Relaxed surfaces of CaYHfAlO6 (P-1)

Miller indices refer to the conventional cell with roughly a = 5.4 Å, b = 5.5 Å, c = 7.7 Å, alpha = 90.0°, beta = 89.8°, gamma = 89.9°. A slab's termination, or an adsorbate's site, needn't be the most stable one. Unless it was free, the lattice is the bulk crystal's, which may come from another functional.

A (-112) slab (8 Al, 8 Ca, 8 Hf, 48 O and 8 Y atoms), relaxed in r2SCAN:
80
Lattice="7.7002 0 0 -0.1677 10.8906 0 0 0 25.7455" pbc="T T F"
O 4.251 0.772 7.833
O 0.35 4.313 7.828
O 3.703 6.08 7.906
O 0.066 9.79 7.913
Ca 6.017 5.405 8.191
O 5.81 8.118 8.28
Y 5.846 10.533 8.629
Ca 1.932 10.76 8.624
O 5.857 3.171 8.745
O 1.873 2.242 8.813
Hf 3.972 2.465 8.804
Al 0.055 2.881 8.894
Y 1.817 5.416 8.927
Hf 3.897 7.799 8.871
Al -0.069 8.267 8.892
O 1.822 8.016 9
O 7.496 6.502 9.6
O 7.265 1.195 9.764
O 4.148 9.673 9.93
O 3.357 4.178 10.045
O 7.196 9.167 10.433
O 0.336 3.733 10.478
O 4.249 6.91 10.549
O 4.1 1.582 10.555
O 2.015 0.04 10.964
Y 2.106 2.552 11.32
Ca 5.979 2.661 11.442
O 1.907 5.928 11.437
Hf 0.017 0.043 11.482
Al 3.764 5.36 11.515
Hf 7.591 5.504 11.457
Al 3.669 10.818 11.486
Ca 1.608 8.246 11.604
O 5.61 4.92 11.67
Y 5.472 8.4 11.746
O 5.53 10.833 11.956
O 3.458 9.227 12.505
O 7.206 7.164 12.587
O 0.35 1.696 12.66
O 3.252 3.916 12.678
O 3.377 1.043 13.086
O 0.307 9.713 13.068
O 0.102 4.402 13.241
O 4.053 6.466 13.158
O 5.73 2.796 13.789
Y 5.788 5.23 13.999
Ca 1.951 5.384 14.141
O 5.65 8.709 14.075
Al 7.496 8.27 14.23
Ca 5.449 0.078 14.304
Hf 3.71 2.696 14.264
Al 7.591 2.811 14.26
O 1.653 7.702 14.308
Hf 3.669 8.126 14.289
Y 1.621 0.187 14.426
O 1.712 2.699 14.781
O 7.327 1.157 15.191
O 7.01 6.72 15.196
O 4.064 4.462 15.313
O 3.223 9.897 15.268
O 0.203 9.452 15.7
O 7.111 3.957 15.815
O 4.163 1.544 15.982
O 3.764 7.127 16.146
O 1.738 5.614 16.745
Y 1.742 8.213 16.818
Hf 7.455 0.274 16.941
O 1.854 0.497 16.932
Al 3.629 5.362 16.854
Hf 7.362 5.831 16.874
Al 3.505 10.749 16.852
O 5.403 10.459 17.001
Ca 1.627 2.87 17.122
Y 5.413 3.097 17.116
O 5.45 5.512 17.465
Ca 5.242 8.225 17.555
O 3.494 3.84 17.832
O 7.557 7.549 17.84
O 7.176 1.967 17.912
O 3.209 9.317 17.917

A (112) slab (8 Al, 8 Ca, 8 Hf, 48 O and 8 Y atoms), relaxed in r2SCAN:
80
Lattice="7.7269 0 0 -0.2449 10.8148 0 0 0 26.0349" pbc="T T F"
O 3.865 1.549 8.035
O 7.482 3.385 7.996
O -0.077 8.829 7.956
O 3.838 7.014 8.059
O 2.031 5.147 8.46
Ca 2.042 2.695 8.642
Y 5.608 2.625 8.826
Hf 0.112 5.105 8.945
Ca 5.791 7.796 8.916
Y 2.086 7.993 8.923
Hf -0.1 10.502 8.922
O 5.937 0.353 8.997
O 1.986 10.32 8.958
Al 3.99 0.099 9.097
Al 3.763 5.519 9.078
O 5.72 5.351 9.247
O 3.753 3.766 9.859
O 4.114 9.204 9.862
O 0.266 6.965 9.963
O 0.676 1.467 10.136
O 3.327 6.488 10.538
O 3.77 0.907 10.717
O 0.331 4.233 10.672
O 7.427 9.626 10.662
O 6.007 2.629 11.092
Y 1.842 0.092 11.541
Ca 5.899 0.112 11.494
Al 0.137 2.617 11.627
O 5.873 7.533 11.587
Al 0.006 8.003 11.609
Hf 3.883 8.119 11.615
Hf 4.012 2.721 11.666
Y 6.165 5.282 11.71
O 1.85 8.597 11.654
Ca 2.088 5.214 11.907
O 2.004 2.687 12.187
O 7.643 1.047 12.657
O 4.297 4.462 12.718
O 0.315 6.46 12.655
O 4.356 9.661 12.92
O 7.358 3.809 13.115
O 7.417 9.008 13.317
O 4.315 1.608 13.378
O 3.672 7.01 13.38
O 1.983 10.783 13.848
Ca 1.899 8.256 14.128
Y 5.549 8.188 14.325
Al 4.095 0.039 14.408
O 2.137 4.873 14.381
Hf 0.104 5.351 14.42
Al 3.981 5.467 14.426
O 5.841 5.937 14.448
Hf -0.025 10.749 14.369
Ca 6.06 2.543 14.541
Y 2.39 2.563 14.494
O 5.952 0.027 14.943
O 0.462 1.748 15.318
O 4.287 3.844 15.373
O 3.656 9.237 15.363
O 0.66 6.982 15.497
O 3.556 1.188 15.899
O 3.721 6.505 16.072
O 7.6 4.266 16.173
O 0.234 9.704 16.176
O 5.994 8.119 16.788
Al 0.242 2.557 16.938
O 6.022 2.302 17.038
Al 0.224 7.952 16.957
Hf 4.088 2.968 17.113
O 2.001 3.15 17.077
Y 1.901 5.477 17.111
Ca 5.923 5.674 17.118
Hf 3.875 8.365 17.09
Y 6.35 0.03 17.209
Ca 1.945 10.776 17.393
O 1.956 8.323 17.575
O 0.367 1.106 18
O 0.149 6.457 17.976
O 4.232 10.085 18.039
O 4.064 4.641 18.079

A (1-10) slab (6 Al, 6 Ca, 6 Hf, 36 O and 6 Y atoms), relaxed in r2SCAN:
60
Lattice="7.6768 0 0 -0.0786 7.6998 0 0 0 27.037" pbc="T T F"
O 6.941 4.192 7.566
Ca 5.363 2.395 7.814
O 4.076 4.204 7.847
O 4.879 0.156 8.041
Y 5.451 5.743 8.05
O 7.382 1.837 9.211
Hf 7.606 3.904 9.371
O 3.661 2.185 9.571
Al 3.689 4.04 9.616
O 7.099 6.262 9.63
Hf 3.727 0.214 9.686
O 1.86 4.159 9.683
Al 0.028 0.232 9.888
O 3.965 5.916 9.947
O 5.647 3.917 10.043
O 1.773 0.142 10.129
Y 1.931 2.215 11.404
Ca 1.884 5.745 11.445
O 7.159 0.58 11.547
O 4.352 0.491 11.595
O 0.174 3.571 11.641
O 3.533 3.737 11.56
Ca 5.668 6.099 11.653
Y 5.745 2.422 11.756
O 1.992 0.778 13.14
O 0.33 5.953 13.143
O 5.803 4.349 13.173
O 3.354 6.108 13.264
Hf 0 0.246 13.518
Al 3.838 0.246 13.518
Al -0.04 4.096 13.518
Hf 3.799 4.096 13.518
O 4.243 2.084 13.773
O 7.267 2.239 13.894
O 1.795 3.843 13.864
O 5.605 7.414 13.897
Y 1.853 5.77 15.281
O 3.324 0.001 15.442
Ca 1.929 2.093 15.384
O 7.423 4.621 15.396
O 4.065 4.455 15.476
O 0.438 7.612 15.49
Ca 5.714 2.447 15.592
Y 5.666 5.977 15.633
O 5.904 0.35 16.908
O 1.951 4.275 16.994
Al 7.649 0.26 17.149
O 3.633 2.276 17.09
Hf 3.949 0.278 17.351
O 0.498 1.93 17.407
O 5.738 4.033 17.354
Al 3.909 4.152 17.421
O 3.936 6.007 17.466
Hf -0.009 4.288 17.666
O 0.215 6.355 17.826
O 2.797 0.336 18.996
Y 2.146 2.448 18.987
O 3.522 3.987 19.19
Ca 2.234 5.797 19.223
O 0.656 4 19.471

A (11-2) slab (8 Al, 8 Ca, 8 Hf, 48 O and 8 Y atoms), relaxed in r2SCAN:
80
Lattice="7.7269 0 0 0.2455 10.9258 0 0 0 26.5311" pbc="T T F"
O 0.417 6.575 7.642
O 7.929 9.246 8.151
O 0.194 3.35 8.278
O 3.835 7.024 8.33
Ca 6.089 7.738 8.491
Y 1.82 7.75 8.764
O 5.778 5.159 8.862
O 2.214 0.053 8.988
O 5.667 0.596 9.024
Hf 7.828 5.232 8.987
Hf 0.256 10.838 9.19
Al 4.05 5.53 9.325
Ca 1.984 2.72 9.467
Y 6.173 2.823 9.511
Al 4.193 10.902 9.493
O 2.156 5.319 9.612
O 4.101 3.582 10.043
O 4.716 9.368 10.177
O 7.58 7.048 10.255
O 0.315 1.579 10.461
O 7.441 4.122 10.876
O 4.278 6.324 10.919
O 7.738 9.877 10.895
O 3.747 0.909 10.981
O 2.096 8.218 11.197
Al 0.249 8.14 11.715
Hf 4.081 8.176 11.746
Ca 2.043 10.77 11.895
O 5.979 2.142 11.975
Al 0.12 2.697 12.022
Hf 3.99 2.728 11.964
O 1.996 3.225 11.999
Y 2.329 5.528 11.953
Ca 6.199 5.649 11.959
Y 5.893 10.767 11.974
O 6.139 8.263 12.343
O 0.54 6.594 12.824
O 4.363 4.428 12.97
O 3.881 9.805 13.039
O 0.617 1.265 13.164
O 3.614 6.95 13.368
O 0.596 9.336 13.492
O 7.595 3.787 13.561
O 3.691 1.621 13.707
O 6.065 10.877 14.188
O 2.235 4.989 14.532
Al 4.112 5.518 14.509
Ca 5.759 2.566 14.572
Y 1.902 2.687 14.578
Hf 0.241 5.487 14.567
O 5.979 6.073 14.556
Ca 2.434 8.37 14.636
Y 6.311 8.374 14.557
Hf 0.15 0.039 14.785
Al 3.982 0.075 14.816
O 2.381 10.922 15.334
O 7.68 1.891 15.612
O 0.484 7.306 15.55
O 4.465 9.264 15.637
O 4.517 4.093 15.655
O 3.916 6.635 16.07
O 4.379 1.167 16.276
O 7.488 9.773 16.354
O 0.13 4.633 16.488
O 2.076 2.896 16.919
Y 5.785 5.392 17.02
Al 0.284 8.238 17.038
Ca 2.247 5.495 17.064
Al 0.181 2.685 17.206
Hf 4.221 8.302 17.341
Hf 4.13 2.983 17.544
O 6.292 7.618 17.507
O 2.017 8.162 17.543
O 6.181 3.056 17.669
Y 2.411 0.465 17.767
Ca 5.869 0.477 18.04
O 0.396 1.191 18.201
O 4.037 4.865 18.253
O 4.275 9.895 18.38
O 3.815 1.64 18.889
